Relaxed structures: Pm-3m ScPt(110) on I222 Ag2BaSnSe4(010)

8 cells of ScPt(110) on 2 of Ag2BaSnSe4(010), with [1-13] along [10-1]; the film is strained by +1.3% and −3.5% in the plane and +1.2% along its normal. The learned potential PET-MAD placed the film on the substrate, for up to three pairs of terminations. DFT then relaxed up to 6 Å on each side of the interface, with the rest of the substrate held and the rest of the film rigid, and the same atoms of each slab alone.

The interface (24 Ag, 12 Ba, 40 Pt, 40 Sc, 48 Se and 12 Sn atoms), relaxed in r2SCAN+rVV10:
176
Lattice="7.139 8.3494 0 -7.139 8.3494 0 0 0 46.08" pbc="T T F"
Se -5.744 6.733 6.538
Se 1.395 6.733 6.538
Se -1.389 9.959 6.532
Se 5.75 9.959 6.532
Sn -7.134 8.351 7.898
Sn 0.005 8.351 7.898
Ag -3.726 6.893 8.071
Ag 3.413 6.893 8.071
Ag -3.401 9.802 8.073
Ag 3.738 9.802 8.073
Ba 0.001 4.172 8.184
Ba 0.001 12.521 8.184
Se -1.539 6.924 9.4
Se 5.599 6.924 9.4
Se -5.592 9.782 9.394
Se 1.546 9.782 9.394
Se -2.095 2.707 10.354
Se 2.097 5.639 10.354
Se -2.095 11.056 10.354
Se 2.097 13.989 10.354
Ag 0 2.683 11.81
Sn -3.57 4.175 11.81
Sn 3.57 4.175 11.81
Ag 0 5.667 11.81
Ba -3.57 8.349 11.81
Ba 3.569 8.349 11.81
Ag 0 11.032 11.81
Ag 0 14.016 11.81
Se 2.105 2.722 13.288
Se -2.105 5.627 13.288
Se 2.105 11.071 13.288
Se -2.105 13.977 13.288
Se -5.674 6.897 14.07
Se 1.465 6.897 14.07
Se -1.465 9.802 14.07
Se 5.674 9.802 14.07
Sn 0 0 15.549
Ba 0 4.175 15.549
Ag -3.569 6.858 15.549
Ag 3.569 6.858 15.549
Sn 0 8.349 15.549
Ag -3.57 9.841 15.549
Ag 3.57 9.841 15.549
Ba 0 12.524 15.549
Se -1.465 6.897 17.028
Se 5.674 6.897 17.028
Se -5.674 9.802 17.028
Se 1.465 9.802 17.028
Se -2.105 2.722 17.81
Se 2.105 5.627 17.81
Se -2.105 11.071 17.81
Se 2.105 13.977 17.81
Ag 0 2.683 19.288
Sn -3.57 4.175 19.288
Sn 3.57 4.175 19.288
Ag 0 5.667 19.288
Ba -3.57 8.349 19.288
Ba 3.569 8.349 19.288
Ag 0 11.032 19.288
Ag 0 14.016 19.288
Se 2.105 2.722 20.767
Se -2.105 5.627 20.767
Se 2.105 11.071 20.767
Se -2.105 13.977 20.767
Se -5.674 6.897 21.549
Se 1.465 6.897 21.549
Se -1.465 9.802 21.549
Se 5.674 9.802 21.549
Ag 3.467 9.688 22.836
Ag -3.534 6.889 22.917
Sn 0.001 0.003 23.041
Ba 0.03 4.215 22.996
Sn -0.018 8.331 23.036
Ag -3.577 9.958 23.038
Ag 3.572 6.686 23.089
Ba 0.072 12.521 23.119
Se -1.493 6.792 24.426
Se 1.488 9.83 24.434
Se 5.766 6.813 24.491
Se -5.75 9.943 24.466
Se 1.958 5.678 25.309
Se -1.964 11.062 25.351
Se 2.146 13.586 25.749
Ba -3.638 8.297 26.302
Ba 3.604 8.331 26.369
Sn 3.227 3.844 26.665
Se -1.735 2.615 27.113
Ag 0.296 13.617 27.646
Sn 3.275 12.422 27.809
Ag 0.901 2.948 27.897
Ag 1.136 5.886 27.875
Ag -1.199 10.826 27.851
Se 4.806 5.753 28.024
Se 1.47 9.992 28.103
Se -1.467 7.038 28.207
Se -6.153 8.355 28.261
Sc -1.801 2.266 29.864
Sc 3.395 4.303 29.929
Sc -0.024 8.522 29.903
Sc -0.877 5.358 30.13
Sc -5.407 6.451 30.074
Sc 4.321 7.402 30.142
Sc -4.551 9.578 30.099
Sc 0.834 11.635 30.112
Pt 2.798 9.548 30.343
Pt -0.856 13.7 30.284
Pt -3.651 4.372 30.417
Pt -2.852 7.478 30.378
Pt 6.809 8.511 30.417
Pt -1.992 10.591 30.421
Pt 1.715 6.416 30.488
Pt 0.837 3.295 30.56
Pt 3.983 5.845 32.406
Pt -4.905 7.945 32.407
Pt 4.879 9.007 32.442
Pt 0.421 10.069 32.397
Pt -1.376 3.773 32.467
Pt -0.452 6.931 32.488
Sc 2.234 8.016 32.543
Sc -2.204 8.996 32.523
Pt -4.022 11.087 32.541
Sc 3.15 11.104 32.543
Sc -1.352 12.151 32.491
Pt 1.336 13.172 32.47
Sc -0.459 15.234 32.536
Sc 0.416 1.653 32.571
Sc 1.357 4.842 32.599
Sc -3.092 5.884 32.565
Sc -1.659 2.182 34.848
Pt 1.018 3.226 34.848
Pt -3.444 4.269 34.848
Sc -0.767 5.313 34.848
Sc -5.229 6.357 34.848
Pt 1.91 6.357 34.848
Pt -2.551 7.4 34.848
Sc 4.587 7.4 34.848
Pt -7.013 8.444 34.848
Sc 0.126 8.444 34.848
Sc -4.336 9.488 34.848
Pt 2.803 9.488 34.848
Pt -1.659 10.531 34.848
Sc 1.018 11.575 34.848
Sc -3.444 12.619 34.848
Pt -0.767 13.662 34.848
Sc 0.576 1.659 37.155
Pt -1.206 3.748 37.206
Sc 1.469 4.79 37.155
Sc -2.993 5.833 37.155
Pt 4.148 5.835 37.206
Pt -0.314 6.879 37.206
Pt -4.776 7.922 37.206
Sc 2.361 7.921 37.155
Sc -2.101 8.964 37.155
Pt 5.04 8.966 37.206
Pt 0.579 10.01 37.206
Pt -3.883 11.053 37.206
Sc 3.253 11.052 37.155
Sc -1.208 12.095 37.155
Pt 1.471 13.141 37.206
Sc -0.316 15.226 37.155
Pt 1.026 3.225 39.269
Pt -3.436 4.268 39.269
Pt 1.918 6.356 39.269
Pt -2.544 7.399 39.269
Pt -7.006 8.443 39.269
Pt 2.81 9.487 39.269
Pt -1.651 10.53 39.269
Pt -0.759 13.661 39.269
Sc -1.653 2.183 39.544
Sc -0.761 5.314 39.544
Sc -5.223 6.357 39.544
Sc 4.593 7.401 39.544
Sc 0.131 8.445 39.544
Sc -4.33 9.488 39.544
Sc 1.024 11.576 39.544
Sc -3.438 12.619 39.544

The strained slab of Pm-3m ScPt(110) alone (40 Pt and 40 Sc atoms), relaxed in r2SCAN+rVV10:
80
Lattice="7.139 8.3494 0 -7.139 8.3494 0 0 0 22.4" pbc="T T F"
Sc -1.761 2.248 6.499
Sc 3.594 4.335 6.499
Sc -0.868 5.379 6.499
Sc -5.33 6.422 6.499
Sc 4.486 7.466 6.499
Sc 0.024 8.51 6.499
Sc -4.438 9.553 6.499
Sc 0.917 11.641 6.499
Pt 0.024 0.16 6.766
Pt 0.916 3.291 6.766
Pt -3.545 4.335 6.766
Pt 1.809 6.422 6.766
Pt -2.653 7.466 6.766
Pt 2.701 9.553 6.766
Pt -1.761 10.597 6.766
Pt -0.868 13.728 6.766
Sc 0.47 1.726 8.883
Pt -1.315 3.813 8.859
Sc 1.362 4.857 8.883
Sc -3.099 5.901 8.883
Pt 4.039 5.901 8.859
Pt -0.423 6.944 8.859
Pt -4.885 7.988 8.859
Sc 2.255 7.988 8.883
Sc -2.207 9.032 8.883
Pt 4.931 9.032 8.859
Pt 0.469 10.075 8.859
Pt -3.992 11.119 8.859
Sc 3.147 11.119 8.883
Sc -1.315 12.163 8.883
Pt 1.362 13.206 8.859
Sc -0.422 15.294 8.883
Pt 0.027 0.16 11.202
Sc -1.758 2.247 11.202
Pt 0.919 3.291 11.202
Pt -3.543 4.334 11.202
Sc 3.596 4.334 11.202
Sc -0.866 5.378 11.202
Sc -5.327 6.422 11.202
Pt 1.811 6.422 11.202
Pt -2.65 7.465 11.202
Sc 4.489 7.465 11.202
Sc 0.027 8.509 11.202
Sc -4.435 9.553 11.202
Pt 2.704 9.553 11.202
Pt -1.758 10.596 11.202
Sc 0.919 11.64 11.202
Pt -0.866 13.727 11.202
Sc 0.478 1.724 13.51
Sc 1.37 4.855 13.51
Sc -3.092 5.899 13.51
Sc 2.262 7.986 13.51
Sc -2.2 9.03 13.51
Sc 3.155 11.117 13.51
Sc -1.307 12.161 13.51
Sc -0.415 15.291 13.51
Pt -1.305 3.813 13.56
Pt 4.049 5.9 13.56
Pt -0.412 6.944 13.56
Pt -4.874 7.987 13.56
Pt 4.942 9.031 13.56
Pt 0.48 10.075 13.56
Pt -3.982 11.118 13.56
Pt 1.372 13.206 13.56
Pt 0.034 0.159 15.624
Pt 0.927 3.29 15.624
Pt -3.535 4.333 15.624
Pt 1.819 6.421 15.624
Pt -2.643 7.464 15.624
Pt 2.712 9.552 15.624
Pt -1.75 10.595 15.624
Pt -0.858 13.726 15.624
Sc -1.752 2.248 15.899
Sc 3.602 4.335 15.899
Sc -0.86 5.379 15.899
Sc -5.322 6.422 15.899
Sc 4.495 7.466 15.899
Sc 0.033 8.51 15.899
Sc -4.429 9.553 15.899
Sc 0.925 11.641 15.899
